Relaxed structures from a DFT study of Al on Si's site next to interstitial O in Si (Fd-3m)

They can include metastable forms, forms that only their symmetry keeps from distorting, and reference structures, such as a clean host or a free molecule. Many lattices were held, and may come from another functional. Learned potentials proposed many of the starting structures, and made any amorphous part.

A supercell with the defect (1 Al, 1 O and 63 Si atoms, charge +1), relaxed in r2SCAN:
65
Lattice="10.8884 0 0 0 0 10.8885 0 -10.8885 0" pbc="T T T"
Si 0.712 -10.24 0.672
Si 3.432 -7.525 0.667
Si 8.869 -7.464 0.679
Si 0.659 -4.785 0.687
Si 6.093 -4.733 0.672
Si 8.808 -2.012 0.667
Si 6.3 -10.034 0.851
Si 3.226 -2.218 0.865
Si 10.242 -8.846 2.012
Si 2.044 -6.163 2.012
Si 7.487 -6.091 2.012
Si 10.17 -3.401 2.012
Si 4.778 -8.793 2.117
Si 4.739 -3.467 2.119
Si 1.978 -0.705 2.119
Si 7.541 -0.666 2.118
Si 3.399 -10.215 3.408
Si 8.91 -10.187 3.428
Si 0.685 -7.492 3.399
Si 6.146 -7.424 3.427
Si 3.38 -4.837 3.425
Si 8.84 -4.759 3.399
Si 0.608 -2.064 3.424
Si 6.117 -2.045 3.408
Si 7.536 -8.796 4.733
Si 1.993 -3.451 4.721
Si 2.045 -8.848 4.761
Si 4.761 -6.128 4.794
Si 10.21 -6.122 4.752
Si 7.484 -3.399 4.761
Si 4.766 -0.678 4.754
Si 10.206 -0.683 4.795
Si 6.163 -10.17 6.045
Si 3.362 -2.082 6.032
Si 0.676 -10.201 6.122
Si 3.393 -7.487 6.124
Si 8.868 -7.464 6.146
Si 0.663 -4.782 6.141
Si 6.132 -4.768 6.122
Si 8.846 -2.051 6.125
Si 4.833 -8.802 7.411
Si 4.69 -3.437 7.411
Si 2.007 -0.754 7.411
Si 7.531 -0.611 7.411
Si 10.229 -8.842 7.494
Si 2.04 -6.14 7.493
Si 7.491 -6.103 7.494
Si 10.192 -3.405 7.493
Si 3.533 -10.335 8.574
Si 5.995 -1.909 8.574
Si 8.862 -10.198 8.85
Si 6.134 -7.471 8.849
Si 0.742 -7.545 8.867
Si 3.392 -4.777 8.853
Si 8.787 -4.702 8.867
Si 0.667 -2.052 8.853
O 4.764 -0.677 9.075
Si 2.19 -9.001 10.184
Si 7.531 -8.801 10.19
Si 4.764 -6.125 10.205
Si 10.211 -6.121 10.202
Si 2.001 -3.443 10.203
Si 7.33 -3.253 10.185
Si 10.208 -0.68 10.205
Al 4.76 -0.693 10.867

A supercell with the defect (1 Al, 1 O and 63 Si atoms, charge +1), relaxed in HSE06:
65
Lattice="10.8884 0 0 0 0 10.8885 0 -10.8885 0" pbc="T T T"
Si 0.712 -10.242 0.673
Si 3.434 -7.527 0.667
Si 8.868 -7.464 0.68
Si 0.658 -4.786 0.687
Si 6.09 -4.732 0.673
Si 8.806 -2.01 0.668
Si 6.303 -10.031 0.853
Si 3.221 -2.224 0.867
Si 10.243 -8.846 2.012
Si 2.044 -6.164 2.011
Si 7.487 -6.089 2.012
Si 10.169 -3.4 2.01
Si 4.781 -8.792 2.118
Si 4.737 -3.467 2.121
Si 1.977 -0.707 2.12
Si 7.542 -0.663 2.119
Si 3.4 -10.217 3.406
Si 8.912 -10.187 3.429
Si 0.685 -7.492 3.399
Si 6.145 -7.422 3.428
Si 3.38 -4.839 3.426
Si 8.84 -4.759 3.399
Si 0.606 -2.064 3.425
Si 6.116 -2.043 3.406
Si 7.538 -8.794 4.731
Si 1.991 -3.453 4.719
Si 2.047 -8.849 4.759
Si 4.762 -6.127 4.797
Si 10.21 -6.122 4.752
Si 7.483 -3.397 4.759
Si 4.766 -0.678 4.754
Si 10.206 -0.682 4.797
Si 6.164 -10.168 6.042
Si 3.359 -2.084 6.03
Si 0.678 -10.201 6.122
Si 3.393 -7.489 6.125
Si 8.868 -7.464 6.146
Si 0.662 -4.782 6.142
Si 6.131 -4.766 6.122
Si 8.845 -2.051 6.124
Si 4.837 -8.802 7.41
Si 4.688 -3.437 7.408
Si 2.007 -0.756 7.408
Si 7.531 -0.608 7.409
Si 10.231 -8.84 7.493
Si 2.04 -6.142 7.492
Si 7.492 -6.101 7.493
Si 10.191 -3.405 7.493
Si 3.538 -10.341 8.571
Si 5.991 -1.906 8.57
Si 8.863 -10.197 8.849
Si 6.135 -7.469 8.849
Si 0.743 -7.547 8.869
Si 3.391 -4.778 8.853
Si 8.785 -4.701 8.869
Si 0.666 -2.053 8.853
O 4.766 -0.678 9.081
Si 2.193 -9.005 10.186
Si 7.533 -8.799 10.188
Si 4.764 -6.124 10.205
Si 10.211 -6.122 10.203
Si 1.998 -3.446 10.2
Si 7.327 -3.25 10.186
Si 10.208 -0.68 10.205
Al 4.759 -0.693 10.876

A supercell with the defect (1 Al, 1 O and 63 Si atoms, charge +1), relaxed in PBEsol:
65
Lattice="10.8884 0 0 0 0 10.8885 0 -10.8885 0" pbc="T T T"
Si 0.715 -10.239 0.671
Si 3.43 -7.531 0.666
Si 8.872 -7.461 0.677
Si 0.66 -4.785 0.689
Si 6.094 -4.729 0.67
Si 8.801 -2.014 0.667
Si 6.316 -10.018 0.851
Si 3.214 -2.231 0.869
Si 10.243 -8.846 2.009
Si 2.044 -6.166 2.009
Si 7.487 -6.09 2.008
Si 10.167 -3.4 2.009
Si 4.776 -8.795 2.119
Si 4.737 -3.469 2.121
Si 1.976 -0.706 2.121
Si 7.539 -0.667 2.12
Si 3.401 -10.221 3.406
Si 8.913 -10.184 3.429
Si 0.683 -7.492 3.399
Si 6.148 -7.421 3.427
Si 3.379 -4.843 3.425
Si 8.84 -4.76 3.399
Si 0.602 -2.065 3.424
Si 6.11 -2.043 3.406
Si 7.539 -8.793 4.733
Si 1.989 -3.455 4.715
Si 2.047 -8.851 4.756
Si 4.761 -6.129 4.798
Si 10.209 -6.122 4.753
Si 7.481 -3.396 4.756
Si 4.765 -0.679 4.761
Si 10.205 -0.683 4.798
Si 6.165 -10.168 6.045
Si 3.357 -2.087 6.031
Si 0.678 -10.198 6.123
Si 3.39 -7.489 6.125
Si 0.663 -4.782 6.143
Si 6.135 -4.766 6.122
Si 8.844 -2.055 6.125
Si 8.87 -7.462 6.152
Si 4.836 -8.796 7.411
Si 4.686 -3.44 7.411
Si 2.004 -0.758 7.412
Si 7.537 -0.608 7.411
Si 10.235 -8.838 7.497
Si 2.038 -6.143 7.494
Si 7.494 -6.098 7.498
Si 10.19 -3.407 7.494
Si 3.534 -10.333 8.572
Si 5.999 -1.91 8.57
Si 8.868 -10.198 8.849
Si 6.133 -7.464 8.849
Si 0.747 -7.547 8.875
Si 3.392 -4.782 8.853
Si 8.784 -4.697 8.876
Si 0.661 -2.051 8.853
O 4.77 -0.673 9.069
Si 2.197 -9.011 10.177
Si 7.539 -8.793 10.179
Si 4.763 -6.126 10.21
Si 10.214 -6.118 10.199
Si 1.996 -3.448 10.195
Si 7.32 -3.245 10.178
Si 10.206 -0.681 10.21
Al 4.761 -0.695 10.88

A supercell with the defect (1 Al, 1 O and 63 Si atoms, charge +1), relaxed in RPBE:
65
Lattice="10.8884 0 0 0 0 10.8885 0 -10.8885 0" pbc="T T T"
Al 4.761 -0.696 0.001
Si 0.713 -10.239 0.67
Si 3.431 -7.527 0.666
Si 8.87 -7.463 0.676
Si 0.659 -4.785 0.687
Si 6.094 -4.732 0.671
Si 8.805 -2.013 0.667
Si 6.313 -10.022 0.853
Si 3.215 -2.23 0.869
Si 10.241 -8.846 2.009
Si 2.044 -6.164 2.01
Si 7.487 -6.091 2.009
Si 10.169 -3.401 2.01
Si 4.777 -8.794 2.118
Si 4.738 -3.469 2.12
Si 1.976 -0.705 2.119
Si 7.54 -0.667 2.119
Si 3.401 -10.219 3.406
Si 8.911 -10.185 3.428
Si 0.683 -7.492 3.398
Si 6.147 -7.422 3.427
Si 3.379 -4.84 3.425
Si 8.84 -4.76 3.398
Si 0.605 -2.064 3.425
Si 6.113 -2.043 3.405
Si 7.538 -8.794 4.734
Si 1.991 -3.453 4.719
Si 2.046 -8.85 4.757
Si 4.761 -6.129 4.796
Si 10.21 -6.122 4.752
Si 7.482 -3.398 4.756
Si 4.765 -0.679 4.758
Si 10.205 -0.683 4.796
Si 6.164 -10.169 6.045
Si 3.36 -2.083 6.033
Si 0.676 -10.198 6.121
Si 3.389 -7.487 6.123
Si 8.87 -7.462 6.15
Si 0.663 -4.782 6.143
Si 6.134 -4.768 6.12
Si 8.846 -2.055 6.122
Si 4.833 -8.796 7.409
Si 4.69 -3.441 7.411
Si 2.003 -0.753 7.411
Si 7.537 -0.611 7.409
Si 10.232 -8.839 7.496
Si 2.038 -6.142 7.494
Si 7.494 -6.099 7.496
Si 10.19 -3.407 7.494
Si 3.523 -10.324 8.576
Si 6.009 -1.92 8.575
Si 8.866 -10.199 8.847
Si 6.133 -7.466 8.847
Si 0.745 -7.546 8.874
Si 3.393 -4.78 8.852
Si 8.786 -4.699 8.874
Si 0.664 -2.051 8.852
O 4.77 -0.673 9.075
Si 2.192 -9.004 10.182
Si 7.535 -8.797 10.18
Si 4.763 -6.125 10.207
Si 10.212 -6.12 10.199
Si 1.997 -3.447 10.195
Si 7.327 -3.251 10.183
Si 10.207 -0.681 10.207
